Relaxed structures from a DFT study of interstitial O near the interface of amorphous HfO2 on amorphous In3GaZn2O8

They can include metastable forms and reference structures, such as a clean host or a free molecule. Learned potentials proposed many of the starting structures, and made any amorphous part.

A periodic cell (Ga10Hf40In30O161Zn20, charge +2), relaxed in r2SCAN:
261
Lattice="11 0 0 0 11 0 0 0 26.6804" pbc="T T T"
O 7.909 0.966 0.007
O 4.349 5.752 0.341
In 1.713 9.259 0.268
O 5.065 0.024 0.532
Ga 0.837 4.096 0.741
O 3.463 8.269 0.735
O 10.501 5.404 0.922
In 9.633 1.844 0.958
Zn 5.042 1.897 1.076
O 0.383 7.805 1.147
O 7.002 5.322 1.435
Zn 6.909 7.411 1.436
O 7.412 9.639 1.488
O 8.846 7.35 1.621
In 9.625 9.39 1.798
O 0.576 2.626 1.918
O 0.696 10.228 1.915
In 1.875 0.965 1.989
O 1.937 5.065 1.982
In 4.843 9.512 1.964
In 3.651 6.517 2.118
Zn 7.196 0.445 2.183
O 3.562 2.171 2.413
Zn 5.914 4.13 2.437
In 8.879 5.257 2.35
Ga 0.723 6.462 2.414
O 9.204 0.403 2.475
O 6.404 2.281 2.523
O 9.126 3.192 2.777
O 5.384 7.62 2.765
O 3.127 10.424 2.947
Zn 3.018 3.812 3.277
O 2.107 7.343 3.311
O 4.598 5.025 3.473
O 5.802 10.727 3.517
O 10.502 5.912 3.675
In 1.534 9.257 3.707
Zn 4.261 0.879 3.811
O 10.261 9.092 3.904
Zn 7.723 2.416 3.976
In 10.992 3.39 3.975
O 0.678 1.275 4.249
O 7.885 5.618 4.257
In 9.931 0.133 4.503
In 5.773 6.58 4.652
In 9.235 7.377 4.669
O 1.858 3.932 4.785
O 7.279 8.091 4.905
O 8.003 0.701 4.975
In 6.649 9.956 5.305
O 3.496 1.349 5.469
O 9.799 3.66 5.643
O 7.061 3.091 5.713
O 3.85 6.916 5.678
O 1.856 9.323 5.767
Ga 8.108 4.64 5.859
In 1.542 1.137 6.197
In 2.63 5.259 6.181
O 4.755 9.716 6.32
O 6.299 5.491 6.364
O 10.659 0.028 6.506
Ga 3.363 8.477 6.512
O 9.904 7.896 6.567
Ga 4.26 0.418 6.869
Zn 5.506 3.593 6.857
In 7.638 1.42 7.002
Zn 0.303 9.159 6.952
O 7.458 10.346 7.217
O 5.558 1.582 7.404
O 1.026 5.522 7.433
O 3.834 4.227 7.49
O 8.806 5.276 7.484
In 10.605 3.963 7.649
O 2.757 0.295 7.907
O 0.869 2.234 7.897
Ga 9.171 7.009 7.96
O 9.117 2.331 8.091
Zn 6.349 6.074 8.158
O 2.858 8.093 8.258
In 10.349 0.579 8.54
O 6.325 4.101 8.791
O 7.559 7.524 8.777
O 0.478 9.744 8.849
Zn 1.473 6.721 8.912
In 7.055 9.616 9.091
Zn 2.161 1.913 9.315
O 10.444 6.995 9.306
Zn 5.414 1.264 9.406
In 2.629 9.786 9.504
O 7.286 1.279 9.637
In 4.321 4.434 9.561
O 5.066 10.318 9.644
In 8.034 3.418 9.717
O 10.096 4.246 9.802
O 5.271 6.445 9.798
O 9.039 10.014 9.775
O 4 2.401 9.866
O 2.642 5.656 10.174
Ga 10.517 8.776 10.25
O 10.445 1.154 10.515
O 2.301 0.424 10.736
O 1.376 8.047 10.681
Ga 9.835 5.862 10.829
In 6.987 7.013 11.002
In 3.745 7.208 11.047
O 1.679 2.952 11.095
O 8.015 5.24 11.145
In 8.487 0.639 11.178
O 6.769 9.078 11.297
O 9.226 7.601 11.355
In 10.644 2.988 11.539
O 3.586 9.153 11.622
Ga 5.206 10.107 11.612
O 8.526 2.723 11.748
Zn 0.743 0.322 11.834
In 3.557 1.912 11.915
O 4.084 4.085 11.988
In 2.052 4.796 12.03
O 10.771 9.63 12.126
O 5.449 0.896 12.231
O 10.878 5.127 12.271
O 5.354 6.743 12.502
In 1.38 8.364 12.739
Zn 8.019 4.215 12.901
In 8.81 8.907 12.897
O 8.112 10.873 13.043
O 10.835 1.498 13.161
Ga 4.97 5.074 13.229
O 2.57 6.602 13.16
O 2.638 0.937 13.548
O 5.257 9.872 13.696
O 1.538 3.769 13.824
O 6.341 4.006 13.763
O 10.863 7.196 13.936
O 7.585 7.604 13.924
Zn 5.748 7.99 13.993
Hf 6.327 0.511 14.251
O 9.006 4.825 14.423
Zn 3.412 10.309 14.357
Zn 9.72 0.553 14.451
Hf 0.057 5.024 14.518
O 10.03 8.065 14.602
Hf 1.252 1.921 14.699
O 2.136 8.789 14.654
O 4.336 5.337 14.974
O 5.123 1.947 15.105
Hf 3.048 6.966 15.323
O 8.097 0.505 15.385
O 10.636 3.141 15.406
Zn 8.422 6.753 15.428
O 0.393 0.103 15.466
O 4.789 8.004 15.661
Hf 5.779 3.917 15.763
O 1.531 5.722 15.88
O 5.857 10.8 16.179
O 2.431 2.353 16.273
O 10.029 5.897 16.317
O 3.071 10.72 16.272
O 7.416 2.784 16.366
O 7.061 5.382 16.377
Hf 9.083 3.965 16.55
Hf 1.311 9.738 16.691
Hf 4.305 1.208 16.884
O 7.627 7.943 16.971
O 2.385 7.83 17.192
Hf 5.789 8.95 17.173
Hf 7.778 0.921 17.321
O 4.634 3.419 17.338
O 10.769 8.3 17.395
O 0.117 4.124 17.705
Hf 0.639 6.418 17.667
O 9.453 10.699 17.683
Hf 2.006 3.348 17.937
O 9.283 2.139 18.12
O 5.938 1.288 18.332
O 8.587 4.687 18.332
Hf 7.032 6.073 18.328
Hf 9.009 8.809 18.335
O 5.287 7.415 18.403
O 4.471 9.929 18.499
O 7.195 10.016 18.498
O 1.286 10.657 18.476
O 3.363 1.91 18.701
O 2.192 5.214 18.74
O 0.91 2.118 19.137
Hf 10.488 0.568 19.228
O 5.943 4.856 19.317
Hf 5.233 3.029 19.449
Hf 3.623 8.185 19.437
Hf 10.056 3.691 19.478
O 10.678 5.922 19.528
O 8.301 7.212 19.485
O 1.518 7.751 19.756
O 10.009 9.482 19.989
Hf 5.887 10.716 20.026
Hf 2.495 0.699 20.111
O 6.838 2.487 20.493
O 4.519 1.051 20.741
O 9.808 1.941 20.675
Hf 1.527 5.804 20.655
O 3.637 6.592 20.676
O 8.752 4.519 20.806
O 2.714 9.739 20.762
O 5.06 9.04 20.894
O 0.62 0.195 21.009
O 0.503 3.991 21.036
Hf 9.282 6.386 21.15
O 4.291 3.703 21.153
Hf 0.696 9.089 21.204
O 7.321 10.673 21.368
O 2.289 1.931 21.739
O 0.095 7.003 21.896
Hf 7.475 3.503 22.009
Hf 0.3 2.143 22.09
O 8.013 7.648 22.096
Hf 4.396 5.505 22.24
O 6.411 5.227 22.389
O 2.255 5.653 22.549
Hf 3.896 9.149 22.617
Hf 4.147 2.159 22.663
Hf 8.197 9.558 22.669
O 1.957 8.578 22.839
O 10.209 9.425 22.802
O 4.202 0.042 23.129
O 8.856 5.417 23.124
O 6.189 2.368 23.267
O 8.899 2.624 23.276
O 4.805 7.388 23.287
O 4.03 4.059 23.637
O 0.596 0.682 23.731
O 0.441 3.257 23.812
Hf 7.252 6.614 23.813
Hf 1.343 6.878 23.841
O 7.264 8.677 24.271
O 8.606 10.942 24.275
Hf 9.734 4.207 24.537
O 3.213 1.841 24.569
Hf 7.515 1.724 24.697
Hf 10.502 10.259 24.701
O 6.13 0.205 24.94
O 10.924 5.915 24.922
O 3.736 9.209 24.871
O 5.748 5.8 25
O 2.801 6.313 25.065
Hf 4.123 0.129 25.275
Hf 1.178 1.903 25.275
O 0.575 8.509 25.251
O 8.06 3.519 25.508
O 8.373 6.31 25.531
Hf 3.87 4.322 25.608
Hf 4.479 7.389 25.602
Hf 7.28 9.892 26.069
O 10.839 0.579 26.212
O 10.608 3.136 26.201
O 9.284 9.161 26.233
O 2.179 3.513 26.294
Zn 6.783 4.722 26.302
O 5.315 3.159 26.353
Hf 10.022 7.116 26.362
O 2.381 0.318 26.521
O 6.039 8.303 26.569

A periodic cell (Ga10Hf40In30O161Zn20, charge +2), relaxed in r2SCAN:
261
Lattice="11 0 0 0 11 0 0 0 26.6804" pbc="T T T"
O 7.906 0.93 0.011
O 4.33 5.728 0.336
In 1.709 9.24 0.263
O 5.038 0.016 0.536
Ga 0.84 4.075 0.745
O 3.46 8.251 0.733
O 10.499 5.382 0.914
In 9.634 1.823 0.96
Zn 5.021 1.888 1.079
O 0.378 7.787 1.139
O 6.994 5.313 1.434
Zn 6.902 7.403 1.438
O 7.41 9.617 1.477
O 8.842 7.333 1.598
In 9.624 9.377 1.793
O 0.566 2.608 1.918
O 0.698 10.212 1.914
In 1.872 0.953 1.992
O 1.928 5.045 1.995
In 4.831 9.505 1.966
In 3.647 6.5 2.117
Zn 7.19 0.435 2.157
O 3.551 2.169 2.422
Zn 5.9 4.128 2.441
In 8.871 5.257 2.352
Ga 0.721 6.452 2.412
O 9.198 0.39 2.475
O 6.404 2.281 2.509
O 9.125 3.195 2.79
O 5.378 7.612 2.762
O 3.122 10.418 2.958
Zn 3.014 3.8 3.314
O 2.103 7.334 3.307
O 4.592 5.023 3.488
O 5.804 10.728 3.505
O 10.491 5.92 3.672
In 1.529 9.247 3.717
Zn 4.258 0.87 3.817
O 10.255 9.098 3.898
Zn 7.705 2.425 3.973
In 10.984 3.403 3.983
O 0.67 1.295 4.255
O 7.876 5.639 4.261
In 9.93 0.138 4.512
In 5.769 6.596 4.663
In 9.233 7.391 4.683
O 1.846 3.951 4.816
O 7.274 8.109 4.909
O 8.001 0.724 4.972
In 6.643 9.975 5.309
O 3.5 1.394 5.461
O 7.064 3.128 5.714
O 9.806 3.706 5.663
O 3.851 6.952 5.681
O 1.847 9.328 5.772
Ga 8.111 4.676 5.87
In 1.538 1.204 6.204
In 2.626 5.304 6.196
O 4.741 9.763 6.311
O 6.297 5.527 6.396
O 10.657 0.081 6.523
Ga 3.363 8.511 6.527
O 9.906 7.962 6.562
Ga 4.26 0.467 6.871
Zn 5.516 3.642 6.873
In 7.644 1.448 6.996
Zn 0.312 9.212 6.984
O 7.447 10.382 7.213
O 5.561 1.635 7.406
O 3.842 4.277 7.502
O 8.807 5.361 7.473
O 1.047 5.589 7.473
In 10.61 4.034 7.66
O 2.744 0.356 7.886
O 0.871 2.304 7.91
Ga 9.154 7.103 7.962
O 9.1 2.374 8.102
Zn 6.384 6.137 8.199
O 2.863 8.132 8.275
In 10.356 0.63 8.568
O 6.332 4.133 8.797
O 7.56 7.625 8.796
O 0.502 9.801 8.872
Zn 1.471 6.785 8.977
In 7.057 9.753 9.128
Zn 2.182 1.973 9.309
O 10.429 7.089 9.303
Zn 5.419 1.345 9.415
In 2.648 9.842 9.5
In 4.328 4.518 9.576
O 4.987 10.396 9.611
O 7.285 1.198 9.663
In 8.048 3.472 9.7
O 10.1 4.327 9.769
O 5.318 6.488 9.844
O 9.075 10.099 9.789
O 4.01 2.49 9.876
O 2.654 5.714 10.236
Ga 10.517 8.867 10.307
O 10.483 1.224 10.534
O 2.342 0.498 10.711
O 1.333 8.087 10.731
Ga 9.844 5.977 10.796
O 8.047 5.352 11.148
In 7.064 7.171 11.065
In 3.789 7.252 11.082
O 1.699 3.015 11.173
In 8.526 0.657 11.251
O 6.735 9.233 11.275
O 9.237 7.741 11.397
In 10.649 3.099 11.518
O 3.558 9.195 11.629
Ga 5.149 10.179 11.568
O 8.543 2.793 11.653
Zn 0.824 0.422 11.848
In 3.564 1.982 11.923
O 4.078 4.138 12.056
In 2.054 4.839 12.124
O 5.402 0.935 12.241
O 10.898 5.261 12.188
O 10.826 9.756 12.188
O 5.402 6.829 12.525
In 1.397 8.368 12.809
Zn 8.092 4.247 12.857
O 10.876 1.596 13.099
O 8.108 0.338 13.232
Ga 5.035 5.155 13.217
O 2.638 6.61 13.216
In 9.247 8.732 13.283
O 2.574 0.996 13.523
O 6.413 4.06 13.691
O 5.236 9.924 13.712
O 7.72 7.527 13.938
O 10.817 7.453 13.919
O 1.255 3.921 13.983
Zn 5.917 8.109 13.965
Hf 6.309 0.53 14.211
Zn 3.374 10.399 14.348
Zn 9.797 0.64 14.405
O 9.235 4.506 14.397
Hf 0.002 5.536 14.419
Hf 1.209 2.005 14.713
O 2.275 8.778 14.701
O 5.024 1.95 15.015
O 4.385 5.282 14.987
O 9.171 9.931 15.148
Hf 3.159 6.981 15.345
O 0.63 10.999 15.349
Zn 8.28 6.641 15.518
O 10.298 2.249 15.568
O 4.921 7.989 15.627
O 7.865 10.377 15.559
Hf 5.789 3.82 15.65
O 1.518 5.889 15.86
O 7.497 2.409 16.042
O 2.462 2.416 16.249
O 5.854 10.919 16.244
O 7.108 5.196 16.317
O 9.985 5.887 16.269
O 3.117 10.745 16.307
Hf 9.154 3.755 16.4
Hf 1.383 9.704 16.689
Hf 4.343 1.239 16.89
O 7.619 7.802 17.028
Hf 5.83 8.921 17.172
Hf 7.745 0.766 17.334
O 4.843 3.331 17.338
O 2.528 7.849 17.278
O 10.817 8.256 17.356
O 0.058 3.973 17.524
Hf 0.63 6.393 17.657
O 9.475 10.63 17.687
Hf 1.928 3.273 17.945
O 9.155 2.003 18.235
O 8.553 4.505 18.205
Hf 7.067 5.959 18.299
Hf 9.04 8.73 18.293
O 6.004 1.234 18.407
O 5.3 7.364 18.356
O 4.502 9.87 18.498
O 7.219 9.928 18.508
O 1.284 10.629 18.476
O 3.358 1.904 18.696
O 2.14 5.136 18.689
O 0.846 2.062 19.132
Hf 10.45 0.494 19.261
Hf 3.594 8.109 19.343
Hf 9.996 3.604 19.427
O 5.942 4.84 19.366
Hf 5.262 2.994 19.475
O 10.649 5.804 19.459
O 8.321 7.108 19.452
O 1.468 7.667 19.705
O 9.995 9.397 19.976
Hf 5.887 10.651 20.044
Hf 2.493 0.639 20.093
O 6.821 2.47 20.564
Hf 1.502 5.736 20.632
O 3.6 6.528 20.616
O 4.511 0.99 20.733
O 9.798 1.889 20.709
O 8.706 4.462 20.733
O 2.708 9.663 20.711
O 5.069 8.988 20.901
O 0.621 0.127 21.009
O 0.475 3.941 21.01
O 4.256 3.657 21.141
Hf 9.272 6.312 21.123
Hf 0.693 9.021 21.178
O 7.352 10.63 21.354
O 2.284 1.878 21.717
O 0.084 6.938 21.852
Hf 0.303 2.106 22.086
Hf 7.492 3.492 22.057
O 8.029 7.586 22.083
Hf 4.375 5.468 22.198
O 6.386 5.193 22.393
O 2.241 5.609 22.525
Hf 3.89 9.106 22.587
Hf 4.144 2.121 22.655
Hf 8.204 9.502 22.657
O 1.947 8.527 22.809
O 10.213 9.373 22.793
O 4.196 0.001 23.119
O 8.826 5.316 23.082
O 6.182 2.342 23.289
O 8.898 2.574 23.31
O 4.771 7.341 23.27
O 4.024 4.034 23.62
O 0.598 0.647 23.728
O 0.435 3.225 23.807
Hf 7.244 6.566 23.801
Hf 1.346 6.836 23.826
O 7.253 8.625 24.252
O 8.597 10.888 24.27
O 3.209 1.81 24.558
Hf 9.727 4.171 24.55
Hf 7.51 1.685 24.706
Hf 10.502 10.224 24.689
O 6.125 0.161 24.943
O 10.918 5.884 24.897
O 3.72 9.175 24.863
O 5.748 5.779 25.007
O 2.793 6.276 25.054
O 0.577 8.475 25.241
Hf 4.115 0.094 25.266
Hf 1.172 1.871 25.272
O 8.051 3.483 25.523
O 8.392 6.257 25.494
Hf 3.862 4.296 25.593
Hf 4.47 7.362 25.596
Hf 7.285 9.848 26.052
O 10.827 0.548 26.202
O 10.607 3.107 26.202
O 9.285 9.124 26.22
O 5.305 3.139 26.349
O 2.174 3.487 26.289
Zn 6.771 4.687 26.308
Hf 10.026 7.089 26.349
O 2.37 0.296 26.512
O 6.034 8.277 26.557

A periodic cell (Ga10Hf40In30O161Zn20, charge +2, net moment 2 μB), relaxed in r2SCAN:
261
Lattice="11 0 0 0 11 0 0 0 26.6804" pbc="T T T"
O 7.907 0.933 0.015
O 4.351 5.726 0.343
In 1.717 9.239 0.272
O 5.056 0.02 0.54
Ga 0.841 4.08 0.746
O 3.466 8.247 0.733
O 10.504 5.386 0.925
In 9.632 1.831 0.957
Zn 5.016 1.893 1.082
O 0.386 7.784 1.148
O 6.998 5.311 1.429
Zn 6.906 7.394 1.435
O 7.417 9.617 1.479
O 8.845 7.333 1.611
In 9.623 9.381 1.791
O 0.569 2.614 1.919
O 0.693 10.212 1.912
In 1.866 0.952 1.997
O 1.932 5.047 1.996
In 4.835 9.499 1.958
Zn 7.185 0.443 2.127
In 3.644 6.5 2.114
In 8.872 5.25 2.347
O 3.548 2.166 2.419
Zn 5.903 4.129 2.435
Ga 0.719 6.447 2.421
O 9.194 0.396 2.472
O 6.399 2.281 2.507
O 9.119 3.189 2.778
O 5.381 7.609 2.76
O 3.123 10.41 2.946
Zn 3.014 3.797 3.306
O 2.103 7.328 3.314
O 4.59 5.018 3.482
O 5.805 10.727 3.489
O 10.487 5.909 3.678
In 1.525 9.244 3.705
Zn 4.257 0.862 3.809
O 10.246 9.093 3.89
Zn 7.709 2.398 3.958
In 10.986 3.388 3.967
O 0.676 1.279 4.238
O 7.863 5.628 4.251
In 9.927 0.134 4.5
In 5.756 6.584 4.65
In 9.223 7.386 4.665
O 1.843 3.94 4.806
O 7.26 8.085 4.935
O 7.998 0.711 4.974
In 6.633 9.966 5.284
O 3.497 1.388 5.45
O 9.797 3.663 5.638
O 7.05 3.107 5.697
O 3.844 6.939 5.672
Ga 8.12 4.641 5.833
O 1.845 9.327 5.754
In 1.535 1.193 6.192
In 2.608 5.301 6.18
O 4.732 9.753 6.29
O 6.262 5.478 6.373
O 10.657 0.064 6.499
O 9.907 7.955 6.539
Ga 3.355 8.503 6.508
Zn 5.507 3.622 6.838
Ga 4.247 0.452 6.859
In 7.624 1.435 6.997
Zn 0.316 9.198 6.965
O 7.397 10.375 7.199
O 5.536 1.643 7.387
O 8.801 5.347 7.42
O 3.845 4.265 7.473
O 1.038 5.549 7.473
In 10.582 4.005 7.651
O 2.731 0.34 7.872
O 0.859 2.289 7.897
Ga 9.142 7.083 7.921
O 9.087 2.364 8.077
Zn 6.377 6.083 8.178
O 2.849 8.124 8.246
In 10.337 0.614 8.529
O 7.532 7.57 8.736
O 6.325 4.117 8.782
O 0.496 9.792 8.85
Zn 1.472 6.771 8.961
In 6.995 9.66 9.073
Zn 2.157 1.956 9.305
O 10.401 7.053 9.271
Zn 5.385 1.329 9.4
In 2.638 9.824 9.491
O 7.258 1.279 9.646
In 4.325 4.495 9.56
O 4.967 10.402 9.579
In 8.007 3.406 9.736
O 9.031 10.053 9.688
O 10.035 4.293 9.764
O 5.294 6.459 9.834
O 3.979 2.481 9.869
O 2.664 5.692 10.2
Ga 10.503 8.83 10.239
O 10.423 1.221 10.489
O 2.327 0.49 10.711
O 1.315 8.031 10.688
Ga 9.798 5.957 10.773
In 7.022 7.103 11.026
In 3.787 7.221 11.108
In 8.49 0.583 11.161
O 1.655 2.998 11.188
O 8.008 5.285 11.161
O 6.646 9.142 11.175
O 9.159 7.708 11.339
In 10.603 3.076 11.498
O 3.525 9.182 11.57
Ga 5.128 10.158 11.56
Zn 0.766 0.411 11.789
O 8.508 2.707 11.759
In 3.545 1.952 11.919
O 4.055 4.111 12.063
In 2.028 4.854 12.058
O 10.817 9.732 12.054
O 5.408 0.919 12.224
O 10.868 5.269 12.156
O 5.424 6.777 12.555
In 1.363 8.381 12.759
Zn 8.032 4.232 12.889
O 8.114 10.825 13.025
O 10.86 1.561 13.111
In 9.153 8.876 13.115
O 2.629 6.64 13.15
Ga 5.002 5.103 13.254
O 2.567 1.036 13.577
O 5.175 9.875 13.666
O 6.389 4.066 13.808
O 10.714 7.543 13.84
O 1.27 4.055 13.946
Zn 5.872 8.08 13.992
O 7.738 7.792 14.088
Hf 6.308 0.451 14.223
Zn 9.447 1.108 14.295
O 9.188 4.61 14.391
Hf 10.941 5.653 14.365
Zn 3.354 10.403 14.368
Hf 1.189 2.212 14.618
O 2.231 8.79 14.674
O 4.303 5.287 14.982
O 5.161 1.923 15.107
Hf 3.149 6.986 15.296
O 10.824 10.084 15.258
O 8.043 0.52 15.37
O 0.68 0.079 15.5
O 10.389 2.422 15.567
Zn 8.254 6.738 15.563
O 4.898 7.966 15.675
Hf 5.79 3.892 15.792
O 1.47 5.979 15.808
O 2.401 2.332 16.223
O 9.977 5.955 16.249
O 5.858 10.746 16.176
O 3.118 10.67 16.328
O 7.463 2.821 16.399
Hf 9.232 3.879 16.427
O 6.946 5.448 16.375
Hf 1.433 9.534 16.829
Hf 4.332 1.16 16.871
O 7.645 7.937 17.067
Hf 5.813 8.927 17.213
Hf 7.802 0.911 17.323
O 4.586 3.396 17.344
O 2.54 7.85 17.299
O 10.816 8.212 17.487
O 0.147 4.084 17.554
Hf 0.613 6.323 17.668
O 9.499 10.665 17.662
Hf 2.052 3.279 17.923
O 9.251 2.07 18.235
O 8.648 4.652 18.213
O 5.952 1.27 18.313
Hf 7.083 6.017 18.352
O 5.329 7.379 18.449
Hf 9.039 8.794 18.373
O 4.509 9.897 18.545
O 7.234 10.029 18.53
O 1.305 10.585 18.52
O 3.366 1.831 18.683
O 2.175 5.163 18.704
O 0.9 2.096 19.106
Hf 10.485 0.543 19.251
O 5.994 4.78 19.316
Hf 10.06 3.656 19.436
Hf 3.66 8.136 19.445
Hf 5.241 2.978 19.453
O 10.688 5.84 19.52
O 8.351 7.169 19.51
O 1.536 7.709 19.791
O 10.007 9.481 20.028
Hf 2.513 0.648 20.124
Hf 5.918 10.7 20.052
O 6.829 2.404 20.512
O 4.524 1.022 20.744
O 9.827 1.924 20.707
O 8.726 4.472 20.736
Hf 1.546 5.76 20.652
O 3.657 6.52 20.657
O 2.738 9.701 20.783
O 5.094 9.018 20.929
O 0.642 0.17 21.023
O 0.507 3.959 21.031
O 4.298 3.67 21.148
Hf 9.303 6.32 21.16
Hf 0.716 9.056 21.216
O 7.344 10.644 21.403
O 2.304 1.909 21.733
O 0.11 6.957 21.892
Hf 7.499 3.451 21.998
Hf 0.319 2.125 22.095
O 8.043 7.595 22.105
Hf 4.411 5.471 22.24
O 6.425 5.177 22.387
O 2.269 5.62 22.546
Hf 3.912 9.127 22.626
Hf 4.156 2.134 22.667
Hf 8.221 9.508 22.675
O 1.97 8.546 22.849
O 10.233 9.383 22.818
O 4.205 0.024 23.137
O 8.867 5.345 23.093
O 6.199 2.34 23.272
O 8.901 2.585 23.291
O 4.808 7.35 23.289
O 4.039 4.03 23.636
O 0.612 0.655 23.741
O 0.444 3.234 23.821
Hf 7.266 6.564 23.807
Hf 1.354 6.844 23.837
O 7.275 8.627 24.271
O 8.613 10.897 24.284
O 3.22 1.824 24.578
Hf 9.735 4.18 24.55
Hf 7.519 1.69 24.697
Hf 10.517 10.233 24.706
O 6.136 0.168 24.943
O 10.935 5.886 24.919
O 3.752 9.185 24.874
O 5.76 5.771 25.003
O 2.809 6.28 25.064
Hf 4.128 0.109 25.281
Hf 1.182 1.879 25.282
O 0.586 8.48 25.256
O 8.066 3.478 25.524
O 8.402 6.251 25.507
Hf 3.868 4.296 25.606
Hf 4.488 7.359 25.597
Hf 7.292 9.854 26.054
O 10.836 0.56 26.217
O 10.614 3.117 26.207
O 9.295 9.129 26.23
O 5.315 3.135 26.349
O 2.182 3.491 26.303
Zn 6.78 4.679 26.305
Hf 10.036 7.091 26.358
O 2.379 0.294 26.521
O 6.041 8.28 26.566
